Relaxed structures from a DFT study of Sc in place of Al paired with O in place of N at the 180° domain wall on (21-30) in wurtzite AlN

They can include metastable forms and reference structures, such as a clean host or a free molecule. Learned potentials proposed many of the starting structures, and made any amorphous part.

The defect with the wall at one place (Al161N161OSc, charge +1), relaxed in r2SCAN+rVV10:
324
Lattice="14.9181 0 0 0 8.2116 0 -0.0002 2.931 27.5021" pbc="T T T"
N 2.648 0.24 0.377
N 7.62 0.24 0.378
N 12.591 0.24 0.378
Al 4.562 0.252 0.381
Al 9.534 0.251 0.382
Al 14.506 0.251 0.381
N 0.16 1.982 0.716
Al 2.075 1.97 0.716
N 5.134 1.983 0.715
Al 7.048 1.97 0.717
N 10.105 1.983 0.717
Al 12.019 1.97 0.718
N 2.644 5.526 1.399
Al 4.564 5.529 1.404
N 7.616 5.526 1.4
Al 9.536 5.529 1.405
N 12.588 5.526 1.401
Al 14.508 5.528 1.404
N 0.174 7.277 1.711
Al 2.06 7.271 1.699
N 5.147 7.277 1.711
Al 7.033 7.271 1.701
N 10.119 7.278 1.714
Al 12.004 7.271 1.702
N 2.658 2.589 2.388
Al 4.548 2.587 2.381
N 7.63 2.589 2.391
Al 9.52 2.587 2.384
N 12.602 2.588 2.392
Al 14.492 2.587 2.38
N 0.172 4.339 2.728
Al 2.063 4.344 2.717
N 5.145 4.34 2.728
Al 7.036 4.345 2.72
N 10.117 4.34 2.732
Al 12.007 4.344 2.72
N 2.654 7.865 3.4
Al 4.55 7.867 3.401
N 7.626 7.865 3.403
Al 9.521 7.867 3.404
N 12.598 7.864 3.403
Al 14.494 7.866 3.399
N 0.167 1.411 3.737
Al 2.065 1.41 3.734
N 5.141 1.413 3.74
Al 7.038 1.411 3.739
N 10.112 1.413 3.744
Al 12.009 1.41 3.739
N 2.654 4.928 4.418
Al 4.551 4.929 4.416
N 7.626 4.929 4.421
Al 9.522 4.929 4.42
N 12.598 4.928 4.422
Al 14.495 4.927 4.414
Al 2.067 6.688 4.744
Al 7.039 6.689 4.749
Al 12.009 6.688 4.749
N 0.167 6.686 4.75
N 5.14 6.688 4.753
N 10.112 6.689 4.759
N 2.655 1.998 5.429
Al 4.553 1.998 5.425
N 7.626 1.998 5.436
Al 9.523 1.998 5.431
N 12.598 1.996 5.437
Al 14.495 1.996 5.42
N 0.167 3.753 5.771
Al 2.065 3.755 5.761
N 5.14 3.756 5.772
Al 7.037 3.757 5.768
N 10.112 3.756 5.778
Al 12.008 3.756 5.768
N 2.654 7.274 6.444
Al 4.552 7.275 6.439
Al 9.521 7.275 6.446
Al 14.494 7.272 6.433
N 7.625 7.275 6.45
N 12.597 7.274 6.451
N 0.168 0.819 6.775
Al 2.066 0.822 6.769
N 5.14 0.822 6.784
Al 7.037 0.823 6.781
N 10.11 0.823 6.792
Al 12.005 0.821 6.781
N 2.652 4.341 7.462
Al 4.551 4.342 7.456
N 7.624 4.343 7.468
Al 9.52 4.343 7.463
N 12.597 4.34 7.47
Al 14.494 4.338 7.452
N 0.167 6.097 7.792
Al 2.066 6.099 7.785
N 5.138 6.102 7.801
Al 7.036 6.102 7.796
N 10.109 6.103 7.809
Al 12.004 6.1 7.795
Al 14.492 1.408 8.446
N 2.654 1.41 8.468
Al 4.553 1.411 8.465
N 7.622 1.41 8.482
Al 9.519 1.411 8.477
N 12.597 1.407 8.486
N 0.166 3.16 8.815
Al 2.066 3.166 8.802
N 5.136 3.169 8.817
Al 7.035 3.17 8.814
N 10.109 3.17 8.826
Al 12.003 3.168 8.815
N 2.651 6.687 9.489
Al 4.551 6.688 9.484
N 7.619 6.689 9.498
Al 9.515 6.689 9.495
N 12.597 6.687 9.499
Al 14.49 6.68 9.465
N 0.172 8.441 9.805
Al 2.073 8.447 9.801
N 5.131 8.449 9.829
Al 7.03 8.448 9.826
N 10.107 8.45 9.843
Al 11.998 8.444 9.826
Al 14.492 3.743 10.492
N 2.648 3.75 10.505
Al 4.55 3.756 10.501
N 7.619 3.757 10.515
Al 9.515 3.755 10.512
N 12.598 3.754 10.521
N 0.171 5.502 10.826
Al 2.074 5.506 10.825
N 5.129 5.516 10.847
Al 7.029 5.516 10.845
Al 11.996 5.516 10.843
N 10.105 5.517 10.86
Al 14.484 9.07 11.429
N 2.646 9.043 11.506
Al 4.559 9.045 11.511
N 7.6 9.036 11.529
Al 9.495 9.037 11.525
N 12.615 9.026 11.539
N 0.166 2.568 11.884
Al 2.074 2.592 11.864
N 5.128 2.588 11.865
Al 7.026 2.588 11.866
N 10.105 2.579 11.873
Al 11.998 2.586 11.874
Al 14.481 6.04 12.484
N 2.648 6.092 12.532
Al 4.56 6.091 12.541
N 7.598 6.106 12.547
Al 9.494 6.102 12.546
N 12.61 6.123 12.545
O 0.245 7.801 12.671
Al 2.17 7.85 12.828
N 5.096 7.869 12.887
Al 7.013 7.867 12.885
N 10.079 7.864 12.878
Al 11.954 7.866 12.875
N 2.654 3.181 13.553
Al 4.552 3.176 13.559
N 7.607 3.169 13.563
Al 9.504 3.174 13.563
N 12.593 3.181 13.564
Al 14.485 3.222 13.565
Al 2.071 4.936 13.906
N 5.128 4.932 13.905
Al 7.023 4.928 13.902
N 10.098 4.936 13.901
Al 11.99 4.937 13.905
N 0.165 4.992 13.895
N 2.559 8.451 14.561
Al 4.518 8.453 14.589
N 7.608 8.454 14.574
Al 9.505 8.452 14.589
N 12.523 8.452 14.569
Sc 14.571 8.451 14.576
Al 2.082 2.049 14.941
N 5.114 1.991 14.916
Al 7.016 1.995 14.925
N 10.092 2.003 14.918
Al 11.976 2.011 14.932
N 0.206 2.144 14.947
N 2.662 5.505 15.599
Al 4.548 5.518 15.613
N 7.612 5.519 15.594
Al 9.498 5.524 15.61
N 12.595 5.513 15.596
Al 14.478 5.496 15.645
N 5.094 7.279 15.913
Al 7.032 7.27 15.906
N 10.075 7.268 15.916
Al 11.986 7.257 15.915
N 0.189 7.191 16.018
Al 2.099 7.243 15.956
N 2.66 2.605 16.61
Al 4.572 2.617 16.608
N 7.598 2.597 16.593
Al 9.513 2.615 16.598
N 12.586 2.598 16.596
Al 14.497 2.638 16.636
N 5.132 4.35 16.939
Al 7.044 4.334 16.937
N 10.091 4.345 16.933
Al 12.002 4.329 16.939
N 0.161 4.346 16.968
Al 2.076 4.333 16.953
N 2.198 7.876 17.71
Al 5.226 7.879 17.705
N 7.137 7.862 17.681
Al 10.189 7.879 17.701
N 12.108 7.86 17.684
Al 0.283 7.871 17.756
N 4.672 9.615 18.034
Al 7.706 9.595 18.035
N 9.623 9.613 18.025
Al 12.683 9.588 18.036
N 14.604 9.604 18.031
Al 2.761 9.607 18.051
N 2.182 4.948 18.719
Al 5.234 4.943 18.728
N 7.152 4.938 18.709
Al 10.194 4.945 18.724
N 12.117 4.939 18.706
Al 0.262 4.952 18.745
Al 2.772 6.688 19.042
N 4.653 6.693 19.031
Al 7.728 6.686 19.021
N 9.614 6.694 19.025
Al 12.7 6.685 19.024
N 14.589 6.693 19.055
Al 0.271 10.216 19.712
N 2.162 10.22 19.709
Al 5.25 10.216 19.712
N 7.137 10.214 19.704
Al 10.214 10.213 19.702
N 12.106 10.213 19.7
Al 2.76 3.763 20.049
N 4.65 3.756 20.044
Al 7.731 3.759 20.041
N 9.621 3.755 20.041
Al 12.699 3.759 20.039
N 14.591 3.755 20.048
Al 0.27 7.284 20.747
N 2.167 7.283 20.726
Al 5.247 7.284 20.731
N 7.141 7.28 20.715
Al 10.213 7.282 20.726
N 12.109 7.28 20.715
Al 2.756 9.04 21.069
N 4.653 9.041 21.059
Al 7.729 9.037 21.063
N 9.626 9.041 21.055
Al 12.698 9.037 21.062
N 14.597 9.043 21.061
Al 0.268 4.344 21.747
N 2.165 4.346 21.737
Al 5.244 4.345 21.743
N 7.139 4.344 21.732
Al 10.214 4.343 21.74
N 12.111 4.343 21.731
Al 2.755 6.105 22.08
N 4.653 6.104 22.071
Al 7.727 6.104 22.072
N 9.625 6.103 22.069
Al 12.697 6.103 22.074
N 14.596 6.102 22.079
Al 0.266 9.626 22.76
N 2.165 9.626 22.755
Al 5.241 9.624 22.758
N 7.139 9.624 22.751
Al 10.213 9.624 22.755
N 12.111 9.624 22.751
Al 2.756 3.174 23.09
N 4.652 3.173 23.088
Al 7.729 3.173 23.087
N 9.625 3.172 23.087
Al 12.7 3.172 23.087
N 14.596 3.172 23.091
Al 0.268 6.69 23.772
N 2.166 6.689 23.768
Al 5.243 6.691 23.767
N 7.14 6.688 23.763
Al 10.214 6.69 23.765
N 12.111 6.688 23.764
Al 2.757 8.446 24.104
N 4.653 8.448 24.105
Al 7.73 8.445 24.101
N 9.626 8.447 24.103
Al 12.701 8.445 24.102
N 14.598 8.447 24.106
Al 0.27 3.756 24.788
N 2.162 3.762 24.78
Al 5.244 3.756 24.786
N 7.135 3.761 24.777
Al 10.216 3.756 24.785
N 12.107 3.761 24.777
Al 2.759 5.514 25.124
N 4.65 5.512 25.116
Al 7.732 5.514 25.121
N 9.622 5.512 25.115
Al 12.703 5.514 25.122
N 14.593 5.511 25.119
Al 0.273 9.041 25.805
N 2.16 9.035 25.796
Al 5.247 9.041 25.804
N 7.133 9.035 25.794
Al 10.219 9.04 25.803
N 12.105 9.034 25.794
Al 2.744 10.784 26.101
N 4.664 10.786 26.107
Al 7.717 10.784 26.1
N 9.636 10.786 26.108
Al 12.688 10.783 26.1
N 14.608 10.785 26.108
Al 0.259 6.131 26.788
N 2.174 6.119 26.791
Al 5.233 6.131 26.787
N 7.148 6.118 26.79
Al 10.204 6.13 26.787
N 12.119 6.118 26.791
Al 2.746 7.849 27.123
Al 7.719 7.849 27.123
Al 12.69 7.849 27.123
N 4.66 7.86 27.129
N 9.633 7.861 27.13
N 14.604 7.86 27.129
